Relaxed structures: Im-3m Na(100) on P6/mmm VB2(10-12)

2 cells of Na(100) on 2 of VB2(10-12), with [011] along [1-210]; the film is strained by +1.1% and +0.9% in the plane and −0.8% along its normal. The learned potential PET-MAD placed the film on the substrate, for up to three pairs of terminations. DFT then relaxed up to 6 Å on each side of the interface, with the rest of the substrate held and the rest of the film rigid, and the same atoms of each slab alone.

The interface (B32Na12V16), relaxed in r2SCAN+rVV10:
60
Lattice="5.9712 0 0 0 5.9825 0 0 0 34.56" pbc="T T F"
V 2.985 0.031 6.898
V 5.97 0.031 6.898
B 2.985 3.776 7.18
B 5.97 3.776 7.18
B 1.491 4.508 7.358
B 4.477 4.508 7.358
V 1.492 2.353 8.094
V 4.478 2.353 8.094
B 1.492 0.064 8.416
B 4.477 0.064 8.416
B 2.985 0.824 8.864
B 5.97 0.824 8.864
V 0 4.548 9.366
V 2.986 4.548 9.366
B 0 2.311 9.755
B 2.985 2.311 9.755
B 1.493 3.057 10.181
B 4.478 3.057 10.181
V 1.493 0.797 10.613
V 4.478 0.797 10.613
B 1.492 4.539 11.05
B 4.478 4.539 11.05
B 0 5.271 11.481
B 2.986 5.271 11.481
V 0 3.022 11.924
V 2.985 3.022 11.924
B 0 0.781 12.354
B 2.985 0.78 12.355
B 1.493 1.526 12.782
B 4.478 1.526 12.782
V 1.493 5.272 13.203
V 4.478 5.272 13.203
B 1.493 3.015 13.651
B 4.478 3.015 13.651
B 0 3.784 14.079
B 2.985 3.784 14.079
V 0 1.52 14.501
V 2.985 1.52 14.502
B 0 5.266 15.038
B 2.985 5.265 15.043
B 1.494 0.016 15.506
B 4.476 0.016 15.506
V 1.493 3.683 15.686
V 4.478 3.683 15.686
B 1.494 1.558 16.343
B 4.477 1.558 16.343
B 0 2.333 16.596
B 2.985 2.336 16.608
Na 0 5.732 17.715
Na 2.986 5.741 17.812
Na 1.457 2.711 18.844
Na 4.508 2.7 18.853
Na 5.917 5.635 21.272
Na 2.94 2.651 21.837
Na 5.922 2.648 23.769
Na 2.937 5.64 23.769
Na 2.925 2.634 25.833
Na 5.91 5.625 25.833
Na 5.91 2.638 27.905
Na 2.925 5.629 27.905

The strained slab of Im-3m Na(100) alone (Na12), relaxed in r2SCAN+rVV10:
12
Lattice="5.9712 0 0 0 5.9825 0 0 0 24" pbc="T T F"
Na 2.942 2.647 6.585
Na 5.93 5.632 6.586
Na 5.925 2.643 8.739
Na 2.944 5.639 8.74
Na 2.939 2.645 10.862
Na 5.927 5.635 10.865
Na 5.926 2.645 13.04
Na 2.941 5.636 13.04
Na 2.929 2.63 15.104
Na 5.914 5.622 15.104
Na 5.915 2.635 17.176
Na 2.929 5.626 17.176

The interface (B32Na12V16), relaxed in r2SCAN+rVV10:
60
Lattice="5.9712 0 0 0 5.9825 0 0 0 34.56" pbc="T T F"
B 0.001 3.698 6.778
B 2.986 3.698 6.778
B 1.493 4.518 6.998
B 4.479 4.518 6.998
V 1.492 2.404 7.582
V 4.478 2.404 7.582
B 1.493 0.082 7.745
B 4.478 0.082 7.745
B 0 0.807 8.212
B 2.985 0.807 8.212
V 0.001 4.554 8.816
V 2.986 4.554 8.816
B 0 2.274 9.215
B 2.986 2.274 9.215
B 1.493 3.039 9.649
B 4.478 3.039 9.649
V 1.493 0.786 10.071
V 4.478 0.786 10.071
B 1.493 4.54 10.504
B 4.478 4.54 10.504
B 0 5.282 10.93
B 2.986 5.282 10.93
V 0 3.025 11.362
V 2.986 3.025 11.362
B 0 0.78 11.804
B 2.986 0.78 11.804
B 1.493 1.52 12.231
B 4.479 1.522 12.233
V 1.493 5.266 12.664
V 4.479 5.261 12.667
B 1.493 3.007 13.098
B 4.479 3.01 13.1
B 2.987 3.759 13.531
B 5.97 3.759 13.531
V 2.988 1.511 13.939
V 5.97 1.511 13.939
B 0.004 5.249 14.432
B 2.983 5.249 14.432
B 1.494 0.019 14.896
B 4.479 0.02 14.874
V 1.494 3.715 15.148
V 4.479 3.725 15.181
B 4.48 1.578 15.863
B 1.494 1.585 15.957
B 0.002 2.308 16.102
B 2.986 2.308 16.103
V 3.002 0.095 16.436
V 5.958 0.096 16.436
Na 1.497 3.686 18.065
Na 4.483 2.448 18.278
Na 1.516 0.884 19.347
Na 4.505 5.256 19.501
Na 1.559 4.274 21.688
Na 4.551 1.82 21.784
Na 1.569 1.565 23.997
Na 4.555 4.556 23.997
Na 4.543 1.55 26.061
Na 1.557 4.541 26.061
Na 1.557 1.554 28.133
Na 4.543 4.545 28.133
